Relaxed structures: amorphous Sb33Ge30S37

A learned potential made each cell by melting and quenching, and DFT then relaxed it at 0 K.

A cell of the glass, with its volume free (Ge29S36Sb32), relaxed in r2SCAN+rVV10:
97
Lattice="13.8227 0 0 0 13.8227 0 0 0 13.8227" pbc="T T T"
S 2.106 9.991 0.091
S 5.786 0.382 0.212
Ge 3.541 8.288 0.178
S 1.939 1.971 0.363
S 12.694 0.157 0.926
S 11.102 10.673 1.263
Sb 7.897 0.823 1.44
Ge 9.572 4.467 1.442
S 5.473 10.88 1.615
Ge 0.386 1.524 1.887
Sb 9.581 7.146 1.909
Sb 7.119 3.541 2
S 3.497 5.559 2.064
Sb 13.615 4.044 2.604
Ge 3.918 7.77 2.663
Sb 12.427 7.214 2.84
Ge 12.538 9.963 2.845
Sb 10.148 12.289 2.775
S 4.257 2.404 2.949
Sb 1.278 10.842 2.996
Sb 6.512 7.037 3.129
Ge 11.043 3.731 3.263
Ge 6.636 11.588 3.378
S 6.904 13.811 3.591
Sb 3.58 0.16 3.657
S 10.834 1.513 3.719
S 8.586 10.604 3.683
S 1.091 0.439 3.783
Sb 1.401 8.065 3.809
Sb 3.289 4.254 4.235
Ge 7.484 3.466 4.665
Ge 5.735 5.194 4.922
S 7.876 7.914 5.005
S 5.238 10.996 4.981
Sb 11.689 11.181 5.174
Sb 9.753 4.776 5.41
S 13.809 2.883 5.574
Sb 11.46 8.247 5.697
Sb 0.657 11.587 5.757
Sb 11.944 1.327 5.886
Ge 4.349 0.737 6.245
Ge 6.754 1.67 6.223
Sb 0.443 8.772 6.546
Sb 8.594 13.636 6.702
S 10.489 3.043 7.014
Sb 13.018 4.781 7.04
S 5.38 6.112 6.957
Sb 6.654 11.379 7.018
S 1.451 5.799 7.193
Sb 3.178 2.895 7.254
Sb 6.97 7.947 7.272
S 7.043 3.168 8.028
Sb 4.254 12.583 8.022
Sb 9.988 7.733 8.151
Sb 9.839 10.631 8.35
Sb 3.103 8.541 8.99
S 8.788 0.19 9.114
Ge 5.064 2.662 9.089
Ge 1.579 1.988 9.173
S 12.033 11.293 9.175
Ge 1.439 6.349 9.436
Ge 0.908 13.324 9.441
Sb 12.918 3.198 9.455
Ge 11.544 5.871 9.512
Ge 8.872 2.513 9.584
S 13.258 7.373 9.882
S 7.949 10.711 9.988
Sb 5.318 0.257 10.23
S 5.159 8.03 10.295
S 2.111 10.315 10.262
S 4.77 4.485 10.376
S 8.17 5.831 10.441
Sb 1.421 4.056 10.949
Ge 2.749 0.289 10.992
S 13.137 0.259 11.09
Ge 11.503 12.201 11.252
Ge 6.69 4.552 11.54
Ge 10.129 5.658 11.587
S 7.495 2.495 11.677
S 10.56 9.293 11.948
Ge 0.858 9.323 12.022
Ge 8.51 10.095 12.046
S 5.068 11.25 11.971
Ge 5.229 8.995 12.318
S 13.224 11.13 12.607
S 2.624 6.565 12.871
Sb 10.553 3.437 12.996
S 7.305 8.526 13.03
Ge 0.25 13.212 13.073
Ge 10.552 7.417 13.229
S 8.445 11.974 13.33
S 6.082 5.562 13.42
Ge 3.858 4.666 13.533
Ge 2.674 13.675 13.511
Sb 13.203 4.414 13.582
Ge 6.237 12.053 13.676
Sb 13.148 7.286 13.802

A cell of the glass, with its volume free (Ge31S38Sb34), relaxed in r2SCAN+rVV10:
103
Lattice="13.9367 0 0 0 13.9367 0 0 0 13.9367" pbc="T T T"
Sb 2.253 1.053 0.398
S 8.451 1.319 0.465
S 0.104 3.873 0.619
Sb 8.088 6.597 0.625
Sb 10.476 4.925 0.698
S 2.709 6.186 0.707
Ge 1.796 10.234 0.727
Sb 10.678 9.534 0.776
Sb 6.252 2.291 1.174
Sb 12.521 7.443 1.574
S 5.964 5.555 1.795
Sb 2.575 12.535 2.009
S 3.256 2.843 2.314
Sb 6.668 10.316 2.263
Sb 11.457 11.915 2.371
S 6.127 0.12 2.478
Sb 11.745 1.271 2.476
Sb 1.139 8.365 2.565
Sb 1.261 4.408 2.742
Sb 8.835 8.399 2.799
Ge 10.264 3.482 2.988
Ge 4.795 7.258 3.085
Sb 8.501 12.55 3.333
Sb 0.146 12.757 3.515
Sb 7.793 3.109 4.107
Ge 13.895 10.182 4.141
Ge 4.541 13.416 4.063
Ge 2.982 1.517 4.25
S 11.661 9.857 4.247
Sb 0.159 2.031 4.258
S 11.441 4.92 4.319
S 3.501 5.733 4.332
S 3.342 9.808 4.452
S 6.61 7.092 4.577
Sb 5.627 10.707 4.992
Ge 8.154 0.634 5.195
S 8.704 10.98 5.259
Ge 10.879 11.674 5.696
S 3.834 2.877 5.882
S 6.096 0.065 6.145
S 2.55 12.799 6.108
Ge 11.518 1.095 6.276
Ge 3.382 6.755 6.345
Sb 7.962 4.839 6.374
S 0.298 9.893 6.381
Ge 2.402 10.545 6.353
Ge 10.644 4.868 6.467
Sb 5.767 8.197 6.583
Sb 0.404 3.729 6.666
S 9.407 0.336 7.081
Sb 0.688 6.621 7.182
S 11.299 6.932 7.189
Ge 5.312 1.885 7.278
Sb 9.025 7.992 7.334
S 12.792 13.433 7.441
Ge 1.033 0.055 7.455
S 4.451 5.319 7.793
Sb 11.931 3.191 8.092
S 3.369 9.822 8.21
Sb 10.271 10.429 8.256
Ge 1.983 2.315 8.501
Sb 7.557 2.899 8.487
Sb 7.755 11.745 8.69
S 4.027 1.159 9.026
Sb 3.955 12.205 9.015
Ge 2.933 4.505 9.199
S 1.382 12.495 9.195
S 1.18 5.905 9.478
S 9.395 4.856 9.773
Ge 8.584 6.98 9.816
S 6.529 10.04 10.023
S 13.091 8.966 10.111
S 6.389 6.655 10.268
S 10.682 13.905 10.33
S 0.765 2.045 10.432
Ge 6.231 4.425 10.431
Ge 11.63 4.888 10.477
Ge 11.192 10.073 10.768
Ge 8.671 13.063 10.866
Ge 0.429 13.771 10.913
S 7.39 0.973 10.991
S 4.042 4.308 11.126
S 2.306 8.167 11.52
Ge 12.098 12.466 11.458
Ge 3.809 11.836 11.699
Sb 9.708 8.104 11.976
Ge 0.209 8.69 12.037
Ge 7.466 9.651 12.078
Ge 8.609 2.332 12.391
Ge 10.907 3.265 12.439
S 7.112 4.049 12.542
S 1.93 13.048 12.478
Ge 3.366 9.682 12.809
Sb 4.752 1.276 12.869
Ge 1.282 5.258 13.015
S 13.273 6.878 13.147
S 13.872 10.474 13.328
Sb 8.152 11.937 13.273
Ge 4.812 5.895 13.62
S 11.436 13.12 13.566
Sb 12.591 1.452 13.671
Sb 5.607 8.612 13.725
Sb 5.359 12.593 13.742

A cell of the glass, with its volume free (Ge29S36Sb32), relaxed in r2SCAN+rVV10:
97
Lattice="13.7794 0 0 0 13.7794 0 0 0 13.7794" pbc="T T T"
Ge 0.829 7.065 0.15
S 7.515 8.81 0.407
Ge 2.182 11.576 0.378
S 0.351 4.715 0.453
Sb 13.21 1.262 0.841
Ge 11.821 4.757 0.872
Ge 4.554 11.074 0.977
Sb 3.683 13.775 1.014
S 11.623 6.999 1.627
Sb 2.563 3.675 1.722
Sb 0.356 10.529 1.88
Sb 11.986 12.493 1.869
S 4.964 2.682 2.275
Sb 9.39 0.798 2.419
S 7.983 4.689 2.463
S 1.502 7.409 2.55
Sb 1.633 1.073 2.708
Ge 7.163 9.068 2.653
S 4.995 8.435 2.834
Sb 11.626 2.428 2.95
S 7.778 11.179 2.952
Sb 10.476 10.199 3.216
Ge 13.097 7.203 3.257
Ge 6.011 4.288 3.426
Ge 1.826 5.399 3.669
S 1.971 11.086 3.704
S 8.455 7.82 3.988
Ge 5.086 6.474 4.078
S 5.331 12.842 4.242
Sb 9.636 4.405 4.252
S 12.609 9.097 4.287
S 13.435 5.316 4.435
Ge 12.457 12.983 4.569
Sb 8.688 1.598 5.102
S 10.737 11.595 5.248
S 3.241 6.035 5.302
Ge 0.728 11.772 5.442
Ge 6.374 2.931 5.474
Ge 6.914 7.168 5.549
Sb 7.393 12.379 5.561
S 4.212 2.298 5.846
S 0.442 2.4 5.9
Ge 4.531 0.086 6.018
Sb 11.943 1.419 5.958
S 3.815 9.652 6.169
Ge 8.341 5.373 6.436
Sb 6.245 9.59 6.434
S 2.483 13.156 6.679
Sb 13.444 7.857 6.853
Sb 10.615 8.241 7.337
S 7.013 3.876 7.448
Ge 1.477 1.339 7.554
S 6.058 13.439 7.551
S 10.036 5.877 7.829
Sb 0.328 10.464 7.811
Ge 2.808 9.551 8.161
S 4.523 6.244 8.364
S 7.011 9.04 8.612
Ge 11.865 0.964 8.829
S 0.271 0.088 8.902
Sb 0.48 6.038 8.933
Sb 3.058 2.987 8.957
S 12.144 3.269 9.006
Sb 9.204 11.999 8.986
Ge 6.58 6.728 9.321
Ge 2.802 7.343 9.27
S 4.058 10.974 9.358
Sb 8.861 1.014 9.681
Ge 11.135 8.783 9.923
Sb 3.833 0.449 10.252
Sb 11.763 11.402 10.317
Ge 6.333 1.481 10.734
S 5.868 3.727 10.733
S 1.496 3.648 10.886
S 9.067 8.608 10.993
Ge 12.973 3.145 11.078
Sb 9.211 4.429 11.12
Sb 7.649 10.766 11.073
Sb 12.946 7.211 11.198
S 5.799 7.625 11.482
Ge 3.512 10.453 11.46
Ge 3.548 7.952 11.555
Sb 12.499 0.508 11.703
S 1.527 11.351 11.996
Ge 9.845 0.573 12.11
Ge 11.652 5.009 12.11
Sb 2.706 1.621 12.595
S 5.094 11.628 12.55
S 8.502 5.913 13.034
S 6.618 1.501 13.12
Sb 5.009 3.498 13.079
Sb 11.294 10.816 13.163
S 3.066 6.641 13.29
Ge 9.738 8.054 13.254
Sb 8.825 12.186 13.341
Sb 8.902 2.608 13.524
Ge 6.341 6.657 13.64

A cell of the glass, with its volume free (Ge31S38Sb34), relaxed in r2SCAN+rVV10:
103
Lattice="14.0721 0 0 0 14.0721 0 0 0 14.0721" pbc="T T T"
Sb 11.524 8.818 0.236
Ge 7.978 13.499 0.186
Sb 12.301 4.353 0.619
Sb 12.213 12.787 0.642
Ge 0.081 9.177 0.656
S 1.563 13.354 0.652
S 1.293 7.311 0.78
Ge 2.206 1.386 0.944
Sb 3.889 8.824 0.993
Sb 7.559 4.174 1.084
S 4.441 1.293 1.208
Sb 9.976 11.034 1.398
S 3.398 4.873 1.738
Ge 7.889 8.908 1.652
S 5.922 10.136 1.946
Sb 11.371 7.02 2.41
Ge 4.507 6.659 2.529
S 2.846 10.446 2.557
Sb 0.111 6.218 2.841
S 1.522 2.076 2.918
Sb 7.167 6.412 2.876
Ge 0.629 10.146 2.851
Sb 10.757 3.671 3.06
Sb 13.592 12.508 3.208
S 8.472 1.186 3.383
Ge 3.575 3.153 3.393
Ge 6.332 2.127 3.647
S 11.811 1.577 3.913
Sb 11.031 11.404 4.095
Sb 5.193 12.921 4.083
S 3.362 7.409 4.336
Ge 11.749 8.853 4.338
Ge 5.691 10.19 4.377
S 12.333 4.81 4.642
Ge 6.903 4.398 4.709
Sb 0.274 8.414 4.844
S 7.986 10.45 4.812
S 2.206 4.136 5.401
Sb 2.581 12.907 5.416
Sb 9.252 0.288 5.524
Ge 13.029 2.749 5.481
S 8.908 4.555 5.74
S 10.318 7.67 5.667
Ge 3.551 5.852 5.899
Ge 7.996 8.435 5.963
Sb 5.388 1.941 6.312
S 5.694 5.58 6.316
Sb 6.633 13.504 6.444
Sb 3.259 10.418 6.669
Ge 9.032 2.634 6.915
S 13.219 6.128 7.409
S 11.282 2.797 7.555
Sb 1.449 3.093 7.706
Sb 2.917 0.49 7.777
S 2.771 6.784 7.775
S 12.966 13.223 7.766
Ge 10.896 8.088 7.978
S 8.807 9.388 8.084
Sb 5.737 10.987 8.133
S 13.819 9.305 8.35
Ge 11.758 4.854 8.51
Sb 6.939 2.598 8.639
S 9.305 13.415 8.747
S 9.91 6.036 8.855
Ge 0.861 13.096 8.904
Sb 6.637 5.454 9.111
Ge 0.358 7.225 9.143
Sb 1.741 10.518 9.121
S 5.486 8.626 9.231
S 3.341 3.471 9.259
Ge 3.965 5.623 9.373
Sb 11.523 13.48 9.739
S 4.5 12.146 9.927
Ge 7.846 8.391 9.977
S 13.938 2.648 10.334
Ge 8.308 0.579 10.58
Sb 11.604 10.68 10.613
Ge 12.434 4.273 10.742
S 7.715 10.658 10.87
Ge 3.878 8.963 10.959
Ge 6.034 13.348 11.197
S 3.38 6.64 11.276
Ge 0.606 13.395 11.37
Sb 10.187 3.074 11.531
S 7.141 4.911 11.501
S 4.183 0.699 11.746
Sb 10.771 7.599 11.696
Sb 13.369 6.518 11.762
Ge 14.049 1.525 12.288
Ge 9.538 10.967 12.354
S 9.457 13.327 12.369
Ge 6.103 9.972 12.456
Ge 13.256 11.669 12.468
Sb 2.793 12.618 12.682
S 0.93 10.203 12.885
S 7.355 1.526 13.26
Ge 5.183 2.114 13.317
S 1.648 2.712 13.317
Sb 5.405 4.878 13.265
S 6.08 12.262 13.31
Sb 9.795 5.197 13.441
S 7.332 8.325 13.543
Sb 11.687 1.766 13.627

A cell of the glass, with its volume free (Ge29S36Sb32), relaxed in r2SCAN+rVV10:
97
Lattice="13.732 0 0 0 13.732 0 0 0 13.732" pbc="T T T"
Ge 5.068 11.514 0.023
S 1.703 6.16 0.151
Ge 6.41 8.144 0.486
S 0.049 9.697 0.497
Ge 7.397 4.828 0.749
Ge 3.169 4.36 0.791
Ge 2.403 9.04 0.949
S 8.579 8.235 0.988
Sb 13.155 13.217 1.012
Sb 7.245 12.682 1.09
S 11.407 3.242 1.257
S 3.25 11.285 1.326
S 6.706 2.86 1.543
S 1.248 3.351 1.886
Ge 0.582 5.549 2.014
Sb 11.771 6.374 2.108
S 5.286 8.837 2.282
Sb 3.64 1.217 2.469
Sb 8.51 6.417 2.651
S 4.002 5.238 2.987
Sb 1.458 13.125 3.11
Sb 10.749 0.431 3.212
Sb 9.782 3.127 3.225
Ge 5.663 13.226 3.192
Sb 11.612 8.976 3.47
S 8.511 11.116 3.629
Ge 2.079 6.17 3.801
Sb 2.436 8.776 3.876
Sb 6.145 7.482 4.129
Ge 11.475 4.914 4.301
Ge 4.505 3.288 4.393
Ge 13.191 0.565 4.497
S 7.102 0.683 4.581
Ge 8.992 12.983 4.88
S 13.211 3.716 4.984
Ge 7.854 9.441 5.024
Sb 4.538 11.492 4.997
Sb 12.394 11.675 4.961
Sb 13.728 9.081 5.4
S 2.632 2.968 5.72
Ge 1.358 4.81 5.7
S 8.161 4.935 6.004
Sb 10.222 8.701 6.034
Ge 10.162 6.02 6.098
S 6.631 10.896 6.414
S 4.088 13.412 6.392
S 10.176 1.936 6.598
S 4.552 6.077 6.556
Ge 3.024 7.881 6.602
Ge 6.29 0.295 6.968
Sb 0.379 0.488 6.979
S 5.945 2.626 7.305
Ge 12.05 12.567 7.459
Sb 9.484 13.497 7.558
S 7.249 8.01 7.735
Sb 1.14 6.306 7.918
Sb 8.95 3.609 7.975
S 13.574 2.61 8.13
S 10.793 5.309 8.133
Ge 3.611 5.375 8.466
Ge 6.298 9.947 8.691
Sb 1.818 11.531 8.784
Ge 4.488 3.081 8.946
Sb 3.506 9.199 8.875
Sb 12.85 10.429 8.875
S 9.145 10.714 9.229
S 3.145 1.309 9.265
Sb 7.082 6.217 9.375
Ge 1.134 2.161 9.859
Sb 10.038 8.504 9.859
S 4.743 6.537 10.107
Sb 6.106 13.065 10.157
S 5.603 3.436 10.891
S 1.435 4.11 10.907
S 0.515 8.245 10.971
Sb 10.428 13.479 10.959
S 0.214 0.532 11.06
Sb 7.388 1.756 11.129
S 11.419 3.284 11.185
S 8.128 7.6 11.156
Ge 12.111 11.335 11.286
Ge 2.298 11.3 11.4
Sb 8.308 11.616 11.422
Sb 2.86 8.695 11.845
Ge 4.129 12.839 11.973
S 10.976 9.463 12.092
Sb 13.298 4.245 12.529
S 8.726 4.413 12.716
S 5.689 9.585 12.662
Ge 12.927 7.916 12.807
Ge 0.307 11.552 12.862
Ge 10.32 2.851 13.086
S 10.099 0.618 13.281
Sb 3.848 1.466 13.253
Sb 0.668 1.643 13.347
S 5.807 6.106 13.478
Ge 6.471 1.254 13.613

A cell of the glass, with its volume free (Ge31S38Sb34), relaxed in r2SCAN+rVV10:
103
Lattice="13.995 0 0 0 13.995 0 0 0 13.995" pbc="T T T"
S 0.602 6.411 0.042
Sb 12.587 2.79 0.184
S 6.175 3.224 0.448
Ge 8.992 7.476 0.434
Ge 6.112 9.48 0.449
S 10.12 2.605 0.453
Ge 12.321 12.407 0.519
Ge 3.603 0.526 0.771
S 9.775 9.452 1.129
Sb 0.772 11.424 1.317
Ge 9.612 0.68 1.555
Ge 3.156 9.81 1.71
Sb 1.176 4.847 1.871
Ge 5.384 1.699 2.014
Sb 3.904 5.83 2.147
S 4.245 11.893 2.069
S 8.466 6.183 2.17
Ge 1.694 13.806 2.364
S 12.032 6.592 2.491
S 7.687 12.38 2.543
S 6.255 9.082 2.691
Sb 13.469 1.298 2.938
Sb 11.474 13.237 2.931
Ge 7.537 0.631 2.979
Ge 4.215 3.441 3.318
Ge 5.922 11.226 3.337
S 1.001 8.363 3.427
Sb 13.133 10.189 3.353
Ge 10.201 5.934 3.646
S 2.125 3.106 4.141
Sb 10.464 3.268 4.084
Sb 13.86 6.215 4.099
S 3.014 13.729 4.257
S 9.669 9.955 4.388
Sb 4.508 7.012 4.67
S 5.694 3.571 5.024
Sb 2.798 9.355 5.036
Ge 7.886 0.59 5.494
Ge 2.027 1.328 5.536
Sb 0.262 11.705 5.465
Ge 6.272 11.494 5.745
Sb 10.002 7.697 5.752
Sb 13.378 0.832 5.89
S 7.626 7.098 5.928
Ge 8.678 11.091 5.974
Sb 12.5 3.692 6.124
S 3.038 5.701 6.221
S 9.55 13.172 6.196
Sb 8.529 3.122 6.259
S 5.937 13.658 6.263
Ge 4.337 3.907 6.732
Sb 13.203 8.287 6.872
S 5.167 9.97 6.953
Sb 12.119 10.939 7.205
S 3.279 2.033 7.36
Ge 1.735 8.809 7.442
S 2.885 12.684 7.473
Ge 10.569 5.677 7.788
Sb 6.934 8.35 7.933
S 8.887 9.86 7.906
Sb 10.602 2.976 8.21
Sb 0.955 4.683 8.334
S 5.524 4.838 8.382
Ge 1.893 11.016 8.585
S 7.023 1.788 8.698
Sb 2.868 6.867 8.914
Ge 13.5 0.446 8.986
Sb 12.827 6.425 9.049
Ge 13.693 11.925 9.105
S 6.532 12.03 9.438
S 9.269 6.753 9.563
Sb 3.883 13.369 9.727
Sb 8.166 13.855 9.841
Ge 6.166 3.404 9.987
Ge 1.463 0.584 10.518
S 3.128 11.124 10.49
Sb 11.528 0.853 10.75
Sb 1.093 3.424 10.929
Ge 9.293 4.821 10.905
S 13.064 10.761 10.948
S 1.556 7.625 11.029
S 4.477 2.46 11.104
Sb 7.054 10.23 11.08
Sb 9.944 10.718 11.1
Sb 11.163 7.963 11.224
Sb 12.274 3.591 11.346
S 7.024 4.845 11.428
Ge 1.783 5.752 12.274
Sb 7.312 0.989 12.354
Ge 0.658 9.842 12.369
S 1.03 13.765 12.571
S 4.008 5.697 12.662
Sb 4.955 13.298 12.709
Ge 12.86 0.308 13.011
S 10.243 6.267 12.956
Ge 4.403 3.54 13.101
S 7.037 7.712 13.374
S 12.684 8.733 13.356
Ge 6.899 11.6 13.422
Sb 9.143 13.086 13.403
Ge 11.115 10.398 13.523
S 4.038 9.313 13.628
S 2.642 2.516 13.981
